Relaxed structures from a DFT study of Bi at the coincidence interface of Cu(111) with Ru(0001)

They can include metastable forms and reference structures, such as a clean host or a free molecule. Learned potentials proposed many of the starting structures, and made any amorphous part.

A periodic cell (BiCu90Ru48), relaxed in r2SCAN with the first 25 atoms held:
139
Lattice="8.8487 2.1895 0 -6.3205 6.5684 0 0 0 23.3596" pbc="T T T"
Ru 1.865 1.82 19.224
Ru -0.64 2.51 19.224
Ru 6.286 2.876 19.211
Ru 3.736 3.631 19.201
Ru 1.248 4.398 19.211
Ru -1.245 5.075 19.206
Ru 5.706 5.415 19.201
Ru -3.764 5.81 19.211
Ru 3.176 6.228 19.201
Ru -6.305 6.564 19.224
Ru 0.625 6.946 19.206
Ru -1.931 7.631 19.206
Cu 0.414 1.442 21.442
Cu 3.009 1.428 21.478
Cu 5.542 1.465 21.459
Cu 1.751 3.516 21.503
Cu -0.872 3.696 21.478
Cu 6.797 3.752 21.503
Cu 0.398 5.747 21.459
Cu -4.779 5.815 21.503
Cu -2.171 5.871 21.459
Cu 1.633 7.959 21.478
Cu 4.341 3.645 21.597
Cu -3.459 3.742 21.597
Cu 2.886 5.696 21.597
Cu 1.684 0.746 0.163
Cu -2.121 2.93 0.208
Cu 0.394 2.903 0.164
Cu 2.965 2.91 0.212
Cu 5.526 2.901 0.221
Cu 8.019 2.897 0.163
Cu -0.877 5.108 0.177
Cu 1.645 5.059 0.224
Cu -3.395 5.152 0.219
Cu -2.09 7.311 0.177
Cu 0.423 7.261 0.179
Cu 2.931 7.274 0.209
Cu 4.206 5.101 0.27
Cu -0.851 2.177 2.233
Cu 1.675 2.2 2.237
Cu 6.762 2.172 2.241
Cu -2.122 4.381 2.246
Cu 0.395 4.366 2.246
Cu -5.888 6.573 2.233
Cu -3.369 6.595 2.239
Cu -0.842 6.565 2.231
Cu 4.223 2.196 2.25
Cu 2.938 4.375 2.281
Cu 5.48 4.371 2.271
Cu 1.687 6.554 2.252
Cu 4.21 6.577 2.273
Cu 0.42 1.475 4.291
Cu 2.95 1.483 4.292
Cu 5.487 1.46 4.282
Cu -0.855 3.645 4.293
Cu 6.745 3.637 4.296
Cu -3.374 3.65 4.309
Cu 1.672 3.66 4.316
Cu 4.212 3.654 4.321
Cu -2.105 5.846 4.279
Cu 0.425 5.838 4.289
Cu 2.955 5.847 4.325
Cu -4.624 5.861 4.297
Cu 1.709 8.033 4.287
Cu 1.68 0.774 6.34
Cu -2.112 2.888 6.339
Cu 8.026 2.93 6.346
Cu -3.36 5.117 6.335
Cu -0.835 5.118 6.326
Cu -2.106 7.317 6.316
Cu 0.462 7.32 6.311
Cu 0.405 2.945 6.371
Cu 2.932 2.95 6.37
Cu 5.474 2.912 6.353
Cu 1.692 5.134 6.374
Cu 4.219 5.114 6.387
Cu 2.99 7.326 6.36
Cu -2.094 4.29 8.312
Cu -3.418 6.611 8.328
Cu -0.767 6.641 8.289
Cu -0.834 2.179 8.441
Cu 1.651 2.244 8.445
Cu 4.165 2.219 8.389
Cu 6.767 2.227 8.381
Cu 5.461 4.345 8.444
Cu 0.445 4.421 8.429
Cu -5.883 6.605 8.432
Cu 1.755 6.631 8.403
Cu 4.246 6.569 8.44
Cu 2.949 4.42 8.461
Cu 5.449 1.635 10.379
Cu 2.832 1.47 10.474
Cu -0.65 3.54 10.528
Cu 1.731 3.724 10.547
Cu 6.725 3.706 10.533
Cu -4.748 5.799 10.516
Bi -2.008 5.758 10.472
Cu 0.63 5.992 10.451
Cu 1.62 8.173 10.508
Cu 0.437 1.435 10.574
Cu 4.126 3.628 10.565
Cu 5.45 5.693 10.556
Cu 3.005 5.891 10.564
Ru 3.4 2.185 12.832
Ru 0.828 2.87 12.81
Ru 7.817 3.24 12.805
Ru -1.714 3.617 12.844
Ru 5.293 3.998 12.82
Ru 2.738 4.685 12.828
Ru 4.601 6.561 12.832
Ru -4.847 6.926 12.818
Ru 2.105 7.233 12.807
Ru -0.39 7.996 12.838
Ru 0.193 5.399 12.855
Ru -2.339 6.205 12.981
Ru 1.896 1.803 14.946
Ru -0.638 2.524 14.935
Ru 6.319 2.895 14.928
Ru 1.264 4.346 14.94
Ru 0.635 6.9 14.927
Ru 2.526 8.726 14.936
Ru 4.428 1.098 14.966
Ru 3.792 3.634 14.956
Ru -1.268 5.07 14.971
Ru 5.674 5.445 14.96
Ru -3.819 5.808 14.984
Ru 3.159 6.174 14.954
Ru 3.361 2.17 17.107
Ru 0.834 2.902 17.1
Ru 7.787 3.256 17.098
Ru -1.689 3.619 17.106
Ru 5.259 3.982 17.117
Ru 2.729 4.729 17.117
Ru 0.207 5.458 17.084
Ru -2.315 6.184 17.092
Ru 4.638 6.542 17.125
Ru -4.85 6.916 17.107
Ru 2.101 7.279 17.098
Ru -0.422 8.001 17.087

A periodic cell (BiCu90Ru48), relaxed in r2SCAN with the first 25 atoms held:
139
Lattice="8.8487 2.1895 0 -6.3205 6.5684 0 0 0 23.3596" pbc="T T T"
Ru 1.865 1.82 19.224
Ru -0.64 2.51 19.224
Ru 6.286 2.876 19.211
Ru 3.736 3.631 19.201
Ru 1.248 4.398 19.211
Ru -1.245 5.075 19.206
Ru 5.706 5.415 19.201
Ru -3.764 5.81 19.211
Ru 3.176 6.228 19.201
Ru -6.305 6.564 19.224
Ru 0.625 6.946 19.206
Ru -1.931 7.631 19.206
Cu 0.414 1.442 21.442
Cu 3.009 1.428 21.478
Cu 5.542 1.465 21.459
Cu 1.751 3.516 21.503
Cu -0.872 3.696 21.478
Cu 6.797 3.752 21.503
Cu 0.398 5.747 21.459
Cu -4.779 5.815 21.503
Cu -2.171 5.871 21.459
Cu 1.633 7.959 21.478
Cu 4.341 3.645 21.597
Cu -3.459 3.742 21.597
Cu 2.886 5.696 21.597
Cu 1.687 0.733 0.167
Cu -2.117 2.917 0.208
Cu 0.398 2.889 0.166
Cu 2.966 2.896 0.212
Cu 5.528 2.888 0.219
Cu 8.022 2.884 0.163
Cu 1.647 5.047 0.221
Cu -3.391 5.14 0.221
Cu -0.873 5.097 0.177
Cu 0.426 7.249 0.177
Cu -2.088 7.298 0.178
Cu 2.935 7.263 0.208
Cu 4.21 5.089 0.267
Cu 6.764 2.149 2.239
Cu -0.842 2.15 2.236
Cu 1.682 2.173 2.247
Cu 0.405 4.341 2.245
Cu -2.11 4.356 2.246
Cu -5.882 6.55 2.238
Cu -0.836 6.541 2.23
Cu 1.693 6.535 2.247
Cu -3.361 6.57 2.246
Cu 4.225 2.17 2.251
Cu 5.486 4.346 2.266
Cu 2.942 4.352 2.274
Cu 4.22 6.556 2.268
Cu 0.432 1.434 4.312
Cu 2.957 1.441 4.308
Cu 5.49 1.422 4.28
Cu -3.359 3.615 4.298
Cu -0.835 3.604 4.294
Cu 1.686 3.622 4.32
Cu 4.216 3.619 4.309
Cu 6.753 3.606 4.297
Cu -4.614 5.826 4.301
Cu -2.092 5.808 4.281
Cu 0.44 5.806 4.28
Cu 2.963 5.817 4.309
Cu 1.708 8.006 4.287
Cu -2.086 2.863 6.342
Cu 5.482 2.856 6.328
Cu -3.343 5.076 6.33
Cu -0.798 5.07 6.304
Cu 4.227 5.072 6.349
Cu -2.096 7.257 6.333
Cu 0.456 7.27 6.314
Cu 2.973 7.295 6.335
Cu 1.705 0.712 6.383
Cu 0.435 2.884 6.391
Cu 2.95 2.893 6.382
Cu 8.026 2.893 6.369
Cu 1.714 5.085 6.363
Cu 5.484 4.258 8.335
Cu -2.011 4.351 8.303
Cu -0.791 6.537 8.319
Cu 4.203 6.558 8.34
Cu 4.189 2.13 8.401
Cu 6.759 2.14 8.385
Cu 0.477 4.351 8.426
Cu -3.349 6.515 8.417
Cu -5.876 6.559 8.449
Cu 1.735 6.567 8.384
Cu -0.814 2.143 8.477
Cu 1.698 2.157 8.489
Cu 2.971 4.351 8.455
Cu 5.416 1.385 10.389
Cu -1.91 5.807 10.384
Cu 0.509 5.907 10.405
Cu 2.916 1.261 10.537
Cu 6.713 3.466 10.528
Bi -3.285 3.56 10.546
Cu -4.719 5.806 10.534
Cu 2.876 5.871 10.549
Cu 1.648 8.06 10.495
Cu 0.423 1.433 10.591
Cu 4.142 3.444 10.567
Cu 1.787 3.621 10.553
Cu -0.585 3.665 10.568
Ru 1.476 0.369 12.825
Ru 3.382 2.187 12.835
Ru 0.819 2.882 12.82
Ru 7.823 3.244 12.826
Ru 2.729 4.687 12.833
Ru 0.184 5.418 12.831
Ru -2.343 6.223 12.833
Ru 2.109 7.243 12.831
Ru -0.386 8.008 12.827
Ru -1.685 3.63 12.888
Ru 5.285 3.977 12.862
Ru 4.589 6.575 12.897
Ru 6.32 2.898 14.946
Ru 1.26 4.357 14.94
Ru -1.276 5.094 14.935
Ru 0.631 6.909 14.922
Ru -1.898 7.649 14.921
Ru 2.528 8.733 14.949
Ru 1.894 1.81 14.954
Ru -0.638 2.525 14.957
Ru 3.786 3.636 14.965
Ru 5.675 5.449 14.983
Ru -3.797 5.828 14.962
Ru 3.149 6.174 14.977
Ru 3.365 2.167 17.102
Ru 0.834 2.906 17.102
Ru 7.787 3.257 17.106
Ru -1.686 3.629 17.106
Ru 5.257 3.982 17.123
Ru 2.727 4.73 17.123
Ru 0.201 5.462 17.079
Ru -2.313 6.187 17.085
Ru 4.637 6.551 17.124
Ru -4.846 6.916 17.105
Ru 2.098 7.281 17.103
Ru -0.429 8.001 17.08

A periodic cell (BiCu90Ru48), relaxed in r2SCAN with the first 25 atoms held:
139
Lattice="8.8487 2.1895 0 -6.3205 6.5684 0 0 0 23.3596" pbc="T T T"
Ru 1.865 1.82 19.224
Ru -0.64 2.51 19.224
Ru 6.286 2.876 19.211
Ru 3.736 3.631 19.201
Ru 1.248 4.398 19.211
Ru -1.245 5.075 19.206
Ru 5.706 5.415 19.201
Ru -3.764 5.81 19.211
Ru 3.176 6.228 19.201
Ru -6.305 6.564 19.224
Ru 0.625 6.946 19.206
Ru -1.931 7.631 19.206
Cu 0.414 1.442 21.442
Cu 3.009 1.428 21.478
Cu 5.542 1.465 21.459
Cu 1.751 3.516 21.503
Cu -0.872 3.696 21.478
Cu 6.797 3.752 21.503
Cu 0.398 5.747 21.459
Cu -4.779 5.815 21.503
Cu -2.171 5.871 21.459
Cu 1.633 7.959 21.478
Cu 4.341 3.645 21.597
Cu -3.459 3.742 21.597
Cu 2.886 5.696 21.597
Cu 1.697 0.726 0.162
Cu -2.108 2.915 0.212
Cu 0.405 2.884 0.164
Cu 2.976 2.89 0.208
Cu 5.537 2.885 0.218
Cu 8.031 2.878 0.162
Cu 1.654 5.04 0.22
Cu -3.381 5.133 0.225
Cu -0.867 5.091 0.182
Cu 0.433 7.243 0.177
Cu -2.079 7.292 0.178
Cu 2.943 7.253 0.207
Cu 4.22 5.082 0.267
Cu -0.825 2.142 2.236
Cu 6.782 2.142 2.238
Cu 1.7 2.159 2.233
Cu 4.244 2.163 2.247
Cu 0.416 4.331 2.245
Cu -5.864 6.533 2.229
Cu -0.824 6.534 2.236
Cu 1.706 6.52 2.244
Cu -3.344 6.558 2.247
Cu -2.097 4.349 2.262
Cu 2.959 4.339 2.267
Cu 5.504 4.341 2.272
Cu 4.237 6.54 2.272
Cu 0.462 1.408 4.287
Cu 2.99 1.43 4.295
Cu 5.517 1.421 4.282
Cu -3.337 3.604 4.327
Cu -0.817 3.59 4.305
Cu 1.706 3.599 4.295
Cu 4.24 3.615 4.307
Cu 6.783 3.598 4.3
Cu -4.586 5.802 4.3
Cu -2.07 5.8 4.303
Cu 0.449 5.788 4.284
Cu 2.982 5.795 4.305
Cu 1.734 7.981 4.278
Cu 1.77 0.691 6.343
Cu 5.501 2.887 6.328
Cu 8.069 2.861 6.341
Cu -0.794 5.039 6.343
Cu 1.727 5.04 6.327
Cu 0.477 7.246 6.306
Cu -2.045 7.258 6.343
Cu 3.024 7.255 6.335
Cu -2.063 2.848 6.377
Cu 0.463 2.841 6.355
Cu 2.983 2.885 6.358
Cu -3.305 5.057 6.375
Cu 4.252 5.069 6.381
Cu 6.72 2.164 8.297
Cu 1.778 6.477 8.303
Cu -0.784 2.115 8.446
Cu 1.752 2.143 8.442
Cu 4.227 2.152 8.393
Cu -2.025 4.276 8.427
Cu 0.494 4.279 8.383
Cu 3.005 4.339 8.45
Cu 5.506 4.328 8.449
Cu -5.744 6.541 8.353
Cu -3.258 6.5 8.424
Cu -0.768 6.491 8.356
Cu 4.309 6.515 8.445
Cu 5.327 1.344 10.419
Cu -1.909 5.661 10.449
Cu 0.553 5.698 10.358
Cu 2.958 1.304 10.505
Cu 4.226 3.54 10.547
Cu -0.66 3.577 10.524
Cu -4.4 5.732 10.546
Bi 1.678 8.079 10.511
Cu 0.56 1.507 10.574
Cu -3.258 3.593 10.568
Cu 1.829 3.614 10.55
Cu 6.691 3.736 10.552
Cu 3.129 5.769 10.558
Ru 1.473 0.367 12.819
Ru 3.382 2.197 12.819
Ru 0.818 2.899 12.817
Ru -1.72 3.641 12.822
Ru 5.287 4.009 12.832
Ru 2.729 4.689 12.84
Ru 0.172 5.428 12.831
Ru -2.36 6.225 12.826
Ru 4.61 6.55 12.837
Ru -1.034 1.086 12.851
Ru 2.119 7.226 12.932
Ru -0.416 8.007 12.872
Ru 1.886 1.812 14.938
Ru -0.645 2.542 14.946
Ru 6.31 2.908 14.95
Ru 1.254 4.364 14.941
Ru -1.286 5.091 14.922
Ru -3.807 5.819 14.947
Ru -1.908 7.653 14.924
Ru 3.786 3.637 14.959
Ru 5.675 5.453 14.963
Ru 3.168 6.168 14.991
Ru 0.617 6.904 14.952
Ru 2.529 8.74 14.969
Ru 3.36 2.168 17.1
Ru 0.832 2.905 17.099
Ru 7.784 3.262 17.106
Ru -1.69 3.631 17.101
Ru 5.254 3.987 17.121
Ru 2.724 4.728 17.122
Ru 0.195 5.458 17.082
Ru -2.318 6.186 17.079
Ru 4.642 6.551 17.126
Ru -4.845 6.917 17.106
Ru 2.097 7.281 17.11
Ru -0.435 8.004 17.087

A periodic cell (BiCu90Ru48), relaxed in r2SCAN with the first 25 atoms held:
139
Lattice="8.8487 2.1895 0 -6.3205 6.5684 0 0 0 23.3596" pbc="T T T"
Ru 1.865 1.82 19.224
Ru -0.64 2.51 19.224
Ru 6.286 2.876 19.211
Ru 3.736 3.631 19.201
Ru 1.248 4.398 19.211
Ru -1.245 5.075 19.206
Ru 5.706 5.415 19.201
Ru -3.764 5.81 19.211
Ru 3.176 6.228 19.201
Ru -6.305 6.564 19.224
Ru 0.625 6.946 19.206
Ru -1.931 7.631 19.206
Cu 0.414 1.442 21.442
Cu 3.009 1.428 21.478
Cu 5.542 1.465 21.459
Cu 1.751 3.516 21.503
Cu -0.872 3.696 21.478
Cu 6.797 3.752 21.503
Cu 0.398 5.747 21.459
Cu -4.779 5.815 21.503
Cu -2.171 5.871 21.459
Cu 1.633 7.959 21.478
Cu 4.341 3.645 21.597
Cu -3.459 3.742 21.597
Cu 2.886 5.696 21.597
Cu 1.689 0.742 0.161
Cu -2.115 2.928 0.208
Cu 0.399 2.901 0.167
Cu 2.969 2.906 0.209
Cu 5.531 2.899 0.219
Cu 8.024 2.896 0.163
Cu -3.389 5.148 0.218
Cu -0.872 5.106 0.181
Cu 1.647 5.057 0.225
Cu -2.084 7.307 0.176
Cu 0.427 7.258 0.178
Cu 2.935 7.271 0.209
Cu 4.212 5.097 0.266
Cu -0.839 2.176 2.239
Cu 1.686 2.192 2.236
Cu 4.232 2.188 2.244
Cu 6.771 2.172 2.24
Cu -5.879 6.569 2.231
Cu -3.357 6.586 2.237
Cu -0.832 6.562 2.236
Cu -2.109 4.376 2.251
Cu 0.405 4.363 2.255
Cu 2.945 4.368 2.272
Cu 5.49 4.367 2.266
Cu 1.692 6.553 2.252
Cu 4.221 6.569 2.266
Cu 0.439 1.465 4.295
Cu 2.966 1.467 4.285
Cu 5.507 1.461 4.281
Cu -3.358 3.642 4.307
Cu -0.839 3.642 4.312
Cu 1.687 3.648 4.314
Cu 4.224 3.642 4.302
Cu 6.759 3.647 4.299
Cu -4.609 5.847 4.285
Cu -2.086 5.838 4.285
Cu 0.437 5.836 4.302
Cu 2.963 5.837 4.308
Cu 1.717 8.033 4.287
Cu 1.716 0.747 6.338
Cu 5.5 2.925 6.345
Cu 8.025 2.943 6.34
Cu -3.33 5.109 6.33
Cu 4.23 5.084 6.344
Cu -2.059 7.316 6.307
Cu 0.471 7.316 6.332
Cu 2.99 7.312 6.331
Cu -2.094 2.915 6.378
Cu 0.429 2.928 6.381
Cu 2.954 2.923 6.355
Cu -0.815 5.11 6.354
Cu 1.708 5.116 6.37
Cu 4.267 6.508 8.317
Cu -5.911 6.624 8.346
Cu -3.265 6.602 8.313
Cu 1.69 2.217 8.436
Cu 4.222 2.221 8.374
Cu 6.758 2.219 8.393
Cu -2.05 4.36 8.422
Cu 0.463 4.405 8.438
Cu 2.968 4.383 8.439
Cu 5.494 4.369 8.449
Cu -0.77 6.593 8.353
Cu 1.752 6.608 8.398
Cu -0.827 2.204 8.472
Cu 5.408 1.485 10.395
Cu -1.833 5.787 10.434
Cu 0.564 5.947 10.434
Cu 2.989 1.49 10.453
Cu 4.197 3.637 10.549
Cu -0.673 3.685 10.54
Cu 1.755 3.663 10.548
Cu 6.717 3.653 10.536
Bi -4.556 5.779 10.526
Cu 2.966 5.78 10.541
Cu 1.551 8.144 10.517
Cu 0.395 1.536 10.587
Cu -3.202 3.531 10.585
Ru 3.392 2.193 12.837
Ru 0.822 2.885 12.823
Ru 7.81 3.236 12.818
Ru -1.711 3.62 12.837
Ru 5.293 3.996 12.829
Ru 2.73 4.682 12.837
Ru 0.177 5.405 12.833
Ru 2.091 7.226 12.836
Ru -0.39 7.992 12.83
Ru 1.468 0.387 12.893
Ru -2.33 6.207 12.856
Ru 4.618 6.522 12.883
Ru -0.643 2.526 14.947
Ru 6.314 2.893 14.938
Ru 1.258 4.355 14.947
Ru -1.281 5.079 14.928
Ru 0.63 6.902 14.925
Ru -1.902 7.647 14.925
Ru 1.896 1.818 14.961
Ru 3.79 3.633 14.963
Ru 5.679 5.44 14.971
Ru -3.8 5.812 14.967
Ru 3.153 6.169 14.974
Ru 2.517 8.727 14.958
Ru 3.366 2.165 17.105
Ru 0.832 2.903 17.103
Ru 7.784 3.256 17.103
Ru -1.687 3.626 17.104
Ru 5.258 3.981 17.121
Ru 2.726 4.728 17.12
Ru 0.198 5.458 17.078
Ru -2.313 6.184 17.085
Ru 4.639 6.545 17.126
Ru -4.847 6.914 17.108
Ru 2.097 7.278 17.106
Ru -0.43 7.998 17.079

A periodic cell (BiCu90Ru48), relaxed in r2SCAN with the first 25 atoms held:
139
Lattice="8.8487 2.1895 0 -6.3205 6.5684 0 0 0 23.3596" pbc="T T T"
Ru 1.865 1.82 19.224
Ru -0.64 2.51 19.224
Ru 6.286 2.876 19.211
Ru 3.736 3.631 19.201
Ru 1.248 4.398 19.211
Ru -1.245 5.075 19.206
Ru 5.706 5.415 19.201
Ru -3.764 5.81 19.211
Ru 3.176 6.228 19.201
Ru -6.305 6.564 19.224
Ru 0.625 6.946 19.206
Ru -1.931 7.631 19.206
Cu 0.414 1.442 21.442
Cu 3.009 1.428 21.478
Cu 5.542 1.465 21.459
Cu 1.751 3.516 21.503
Cu -0.872 3.696 21.478
Cu 6.797 3.752 21.503
Cu 0.398 5.747 21.459
Cu -4.779 5.815 21.503
Cu -2.171 5.871 21.459
Cu 1.633 7.959 21.478
Cu 4.341 3.645 21.597
Cu -3.459 3.742 21.597
Cu 2.886 5.696 21.597
Cu 1.687 0.737 0.161
Cu -2.117 2.926 0.207
Cu 0.397 2.897 0.161
Cu 2.969 2.901 0.207
Cu 5.529 2.895 0.22
Cu 8.022 2.89 0.162
Cu -3.392 5.145 0.22
Cu -0.875 5.104 0.181
Cu 1.646 5.053 0.221
Cu -2.087 7.303 0.18
Cu 0.424 7.254 0.181
Cu 2.933 7.265 0.208
Cu 4.211 5.094 0.266
Cu -0.844 2.166 2.229
Cu 1.683 2.183 2.229
Cu 4.23 2.182 2.25
Cu 6.765 2.162 2.243
Cu 0.402 4.354 2.244
Cu -5.884 6.556 2.229
Cu -3.364 6.578 2.243
Cu -0.839 6.554 2.243
Cu -2.115 4.372 2.252
Cu 2.946 4.36 2.267
Cu 5.488 4.361 2.267
Cu 1.689 6.542 2.252
Cu 4.218 6.563 2.268
Cu 0.433 1.447 4.278
Cu 5.496 1.448 4.295
Cu 2.96 1.459 4.289
Cu -3.366 3.638 4.309
Cu -0.843 3.629 4.293
Cu 1.687 3.635 4.295
Cu 4.228 3.64 4.307
Cu 6.758 3.63 4.296
Cu -4.621 5.834 4.296
Cu -2.101 5.831 4.297
Cu 0.429 5.818 4.296
Cu 2.961 5.821 4.308
Cu 1.707 8.01 4.29
Cu 1.709 0.727 6.335
Cu -2.11 2.904 6.342
Cu 0.431 2.909 6.336
Cu 2.974 2.929 6.338
Cu 8.031 2.902 6.335
Cu -0.835 5.091 6.34
Cu -2.088 7.299 6.338
Cu 0.452 7.283 6.337
Cu 2.982 7.272 6.341
Cu 5.499 2.912 6.353
Cu -3.356 5.098 6.357
Cu 1.703 5.094 6.356
Cu 4.23 5.098 6.379
Cu -0.875 2.199 8.348
Cu 1.752 2.221 8.347
Cu -5.86 6.502 8.346
Cu 4.217 2.2 8.394
Cu 6.751 2.181 8.386
Cu -2.088 4.344 8.404
Cu 0.45 4.387 8.394
Cu -3.334 6.544 8.389
Cu -0.815 6.56 8.352
Cu 1.736 6.568 8.401
Cu 2.972 4.398 8.452
Cu 5.475 4.359 8.451
Cu 4.26 6.544 8.455
Cu 5.414 1.436 10.395
Cu -1.999 5.768 10.405
Cu 0.483 5.926 10.41
Cu 3.066 1.319 10.483
Cu -0.746 3.783 10.502
Cu 1.553 8.017 10.492
Bi 0.446 1.448 10.57
Cu -3.279 3.574 10.567
Cu 4.137 3.618 10.563
Cu 6.591 3.604 10.554
Cu 1.753 3.808 10.555
Cu -4.472 5.706 10.559
Cu 3.005 5.927 10.57
Ru 3.39 2.195 12.83
Ru -1.724 3.625 12.831
Ru 5.283 3.999 12.836
Ru 2.74 4.7 12.836
Ru 0.188 5.416 12.831
Ru -2.343 6.205 12.832
Ru 4.613 6.549 12.837
Ru 2.116 7.235 12.83
Ru -0.392 8.001 12.83
Ru 0.829 2.919 12.877
Ru 7.779 3.232 12.875
Ru -4.824 6.904 12.88
Ru -1.277 5.083 14.92
Ru 0.632 6.907 14.92
Ru -1.902 7.647 14.916
Ru 1.899 1.809 14.958
Ru -0.648 2.534 14.958
Ru 6.306 2.896 14.952
Ru 3.786 3.634 14.964
Ru 1.264 4.364 14.955
Ru 5.677 5.446 14.968
Ru -3.795 5.807 14.959
Ru 3.162 6.178 14.97
Ru 2.525 8.723 14.96
Ru 3.366 2.166 17.105
Ru 0.834 2.904 17.106
Ru 7.785 3.257 17.107
Ru -1.689 3.629 17.104
Ru 5.256 3.983 17.122
Ru 2.729 4.731 17.121
Ru 0.198 5.461 17.078
Ru -2.311 6.185 17.081
Ru 4.639 6.547 17.123
Ru -4.844 6.912 17.109
Ru 2.097 7.278 17.105
Ru -0.431 7.997 17.08

A periodic cell (BiCu90Ru48), relaxed in r2SCAN with the first 25 atoms held:
139
Lattice="8.8487 2.1895 0 -6.3205 6.5684 0 0 0 23.3596" pbc="T T T"
Ru 1.865 1.82 19.224
Ru -0.64 2.51 19.224
Ru 6.286 2.876 19.211
Ru 3.736 3.631 19.201
Ru 1.248 4.398 19.211
Ru -1.245 5.075 19.206
Ru 5.706 5.415 19.201
Ru -3.764 5.81 19.211
Ru 3.176 6.228 19.201
Ru -6.305 6.564 19.224
Ru 0.625 6.946 19.206
Ru -1.931 7.631 19.206
Cu 0.414 1.442 21.442
Cu 3.009 1.428 21.478
Cu 5.542 1.465 21.459
Cu 1.751 3.516 21.503
Cu -0.872 3.696 21.478
Cu 6.797 3.752 21.503
Cu 0.398 5.747 21.459
Cu -4.779 5.815 21.503
Cu -2.171 5.871 21.459
Cu 1.633 7.959 21.478
Cu 4.341 3.645 21.597
Cu -3.459 3.742 21.597
Cu 2.886 5.696 21.597
Cu 1.687 0.739 0.159
Cu -2.118 2.929 0.21
Cu 0.396 2.899 0.163
Cu 2.967 2.902 0.206
Cu 5.529 2.899 0.218
Cu 8.021 2.894 0.161
Cu -3.392 5.145 0.219
Cu -0.876 5.104 0.185
Cu 1.643 5.054 0.223
Cu -2.087 7.305 0.178
Cu 0.422 7.257 0.179
Cu 2.931 7.267 0.205
Cu 4.208 5.095 0.264
Cu -0.846 2.174 2.233
Cu 1.681 2.186 2.227
Cu 4.231 2.189 2.243
Cu 6.763 2.171 2.238
Cu 1.683 6.547 2.246
Cu -5.886 6.562 2.222
Cu -3.363 6.581 2.239
Cu -0.84 6.56 2.242
Cu -2.119 4.377 2.261
Cu 0.397 4.357 2.253
Cu 2.938 4.359 2.265
Cu 5.48 4.371 2.266
Cu 4.212 6.566 2.265
Cu 0.429 1.459 4.277
Cu 2.976 1.473 4.273
Cu 5.5 1.461 4.291
Cu -3.374 3.649 4.32
Cu -0.851 3.638 4.314
Cu 1.677 3.633 4.306
Cu 4.218 3.648 4.309
Cu 6.739 3.653 4.285
Cu -4.617 5.842 4.283
Cu -2.097 5.842 4.304
Cu 0.425 5.826 4.301
Cu 2.95 5.813 4.292
Cu 1.703 8.021 4.275
Cu 1.754 0.771 6.28
Cu 7.973 2.946 6.284
Cu 2.976 7.243 6.279
Cu -2.073 7.316 6.341
Cu 0.444 7.297 6.337
Cu -2.116 2.918 6.378
Cu 0.414 2.921 6.375
Cu 2.955 2.938 6.359
Cu 5.478 2.926 6.356
Cu -3.346 5.11 6.365
Cu -0.834 5.105 6.359
Cu 1.689 5.088 6.359
Cu 4.223 5.1 6.379
Cu 4.174 2.223 8.412
Cu 6.634 2.193 8.439
Cu -2.075 4.365 8.431
Cu 0.43 4.398 8.444
Cu 1.683 6.495 8.404
Cu -3.215 6.569 8.429
Cu -0.799 6.573 8.381
Cu -0.893 2.278 8.486
Cu 1.728 2.328 8.475
Cu 2.971 4.417 8.469
Cu 5.476 4.352 8.466
Cu 4.323 6.472 8.483
Bi -5.854 6.572 8.517
Cu 5.313 1.466 10.44
Cu -1.975 5.751 10.443
Cu 2.883 1.376 10.523
Cu 0.489 5.966 10.451
Cu -3.276 3.596 10.587
Cu 4.144 3.648 10.571
Cu -0.695 3.69 10.551
Cu 1.735 3.733 10.572
Cu 6.675 3.686 10.571
Cu 2.986 5.936 10.596
Cu 0.414 1.525 10.694
Cu -4.46 5.737 10.668
Cu 1.503 8.145 10.658
Ru 1.466 0.37 12.849
Ru 3.397 2.19 12.832
Ru 0.827 2.887 12.838
Ru 7.811 3.242 12.839
Ru -1.717 3.621 12.838
Ru 5.29 4.002 12.838
Ru 2.737 4.691 12.841
Ru 0.185 5.406 12.839
Ru -2.351 6.211 12.839
Ru -0.378 7.998 12.84
Ru 4.609 6.545 12.855
Ru 2.119 7.231 12.862
Ru 6.314 2.896 14.947
Ru -1.278 5.084 14.923
Ru 0.631 6.902 14.934
Ru -1.9 7.645 14.922
Ru 1.896 1.808 14.953
Ru -0.642 2.531 14.953
Ru 3.79 3.631 14.963
Ru 1.263 4.358 14.952
Ru 5.678 5.444 14.971
Ru -3.798 5.813 14.952
Ru 3.163 6.171 14.981
Ru 2.526 8.73 14.958
Ru 3.366 2.165 17.104
Ru 0.834 2.903 17.103
Ru 7.787 3.257 17.103
Ru -1.688 3.628 17.103
Ru 5.258 3.983 17.121
Ru 2.728 4.728 17.122
Ru 0.199 5.457 17.081
Ru -2.313 6.184 17.082
Ru 4.641 6.548 17.123
Ru -4.844 6.913 17.106
Ru 2.099 7.278 17.105
Ru -0.43 7.998 17.082
